Relaxed surfaces of CsBa3OF3N6 (C2/m)

Miller indices refer to the conventional cell with roughly a = 8.9 Å, b = 8.9 Å, c = 13.9 Å, beta = 90.3°. A slab's termination, or an adsorbate's site, needn't be the most stable one. Unless it was free, the lattice is the bulk crystal's, which may come from another functional.

A (001) slab (6 Ba, 2 Cs, 6 F, 12 N and 2 O atoms), relaxed in r2SCAN+rVV10 with the first 11 atoms held:
28
Lattice="6.2686 0 0 0.0571 6.2684 0 0 0 30.2063" pbc="T T F"
N 2.381 0.702 12.434
N 1.552 1.538 12.439
N 0.723 2.375 12.434
Ba 4.728 1.453 14.417
Ba 1.496 4.714 14.417
O 6.289 6.232 15.574
F 3.089 3.061 15.664
F 6.229 3.097 15.68
F 3.154 6.2 15.68
Ba 1.411 1.398 17.217
Ba 4.822 4.778 17.233
N 2.899 2.873 8.176
N 2.128 2.109 8.624
N 1.369 1.356 9.131
Cs 4.753 1.516 10.269
Cs 1.56 4.739 10.269
N 3.856 3.821 12.318
N 4.692 4.649 12.319
N 5.529 5.479 12.315
F 6.262 3.074 18.715
F 3.131 6.233 18.715
F 3.108 3.08 18.81
O 6.294 6.237 18.937
Ba 4.71 1.455 20.038
Ba 1.498 4.696 20.038
N 5.503 3.796 21.712
N 4.675 4.633 21.712
N 3.846 5.468 21.712

A (001) slab (6 Ba, 2 Cs, 6 F, 12 N and 2 O atoms), relaxed in r2SCAN+rVV10 with the first 11 atoms held:
28
Lattice="6.2686 0 0 0.0571 6.2684 0 0 0 30.3514" pbc="T T F"
N 2.381 0.702 12.437
N 1.552 1.538 12.441
N 0.723 2.375 12.437
Ba 4.728 1.453 14.42
Ba 1.496 4.714 14.42
O 6.289 6.232 15.576
F 3.089 3.061 15.667
F 6.229 3.097 15.682
F 3.154 6.2 15.682
Ba 1.411 1.398 17.22
Ba 4.822 4.778 17.236
N 5.574 3.866 8.577
N 4.746 4.703 8.572
N 3.916 5.538 8.577
Cs 4.685 1.576 10.299
Cs 1.619 4.67 10.299
N 5.566 5.516 12.303
N 3.894 3.859 12.403
N 4.729 4.686 12.351
F 6.263 3.086 18.821
F 3.179 3.15 18.752
F 3.143 6.234 18.821
O 6.254 6.197 18.855
Ba 4.74 1.461 20.045
Ba 1.504 4.726 20.045
N 2.158 2.139 21.551
N 1.338 1.326 21.782
N 0.514 0.509 21.993

A (001) slab (12 Ba, 4 Cs, 12 F, 24 N and 4 O atoms), relaxed in r2SCAN+rVV10 with the first 34 atoms held:
56
Lattice="6.2686 0 0 0.0571 6.2684 0 0 0 44.0305" pbc="T T F"
Ba 4.728 1.453 14.417
Ba 1.496 4.714 14.417
O 6.289 6.232 15.574
F 3.089 3.061 15.664
F 6.229 3.097 15.68
F 3.154 6.2 15.68
Ba 1.411 1.398 17.217
Ba 4.822 4.778 17.233
F 3.144 3.115 18.786
F 6.273 3.079 18.771
F 3.136 6.245 18.771
O 6.27 6.213 18.877
Ba 4.737 1.462 20.033
Ba 1.505 4.724 20.033
N 2.337 2.316 22.014
N 5.51 3.802 22.016
N 4.681 4.639 22.012
N 3.852 5.475 22.016
N 1.503 1.49 22.086
N 0.667 0.661 22.159
Cs 4.592 1.507 24.137
Cs 1.549 4.578 24.137
N 5.473 5.423 26.116
N 4.637 4.595 26.189
N 2.289 0.61 26.258
N 1.459 1.446 26.263
N 0.631 2.283 26.258
N 3.803 3.768 26.26
Ba 4.635 1.361 28.241
Ba 1.403 4.623 28.241
O 6.196 6.14 29.398
F 2.997 2.969 29.488
F 6.136 3.005 29.504
F 3.061 6.109 29.504
N 2.897 2.871 8.205
N 2.127 2.108 8.654
N 1.368 1.356 9.165
Cs 4.75 1.516 10.292
Cs 1.559 4.736 10.292
N 3.853 3.818 12.314
N 4.689 4.646 12.32
N 5.527 5.476 12.322
N 2.377 0.698 12.46
N 1.548 1.534 12.462
N 0.72 2.37 12.46
Ba 1.322 1.31 31.035
Ba 4.738 4.695 31.067
F 6.179 2.989 32.541
F 3.046 6.152 32.541
F 3.028 3.001 32.636
O 6.208 6.152 32.763
Ba 4.625 1.373 33.864
Ba 1.415 4.613 33.864
N 5.421 3.714 35.538
N 4.593 4.551 35.538
N 3.763 5.386 35.538
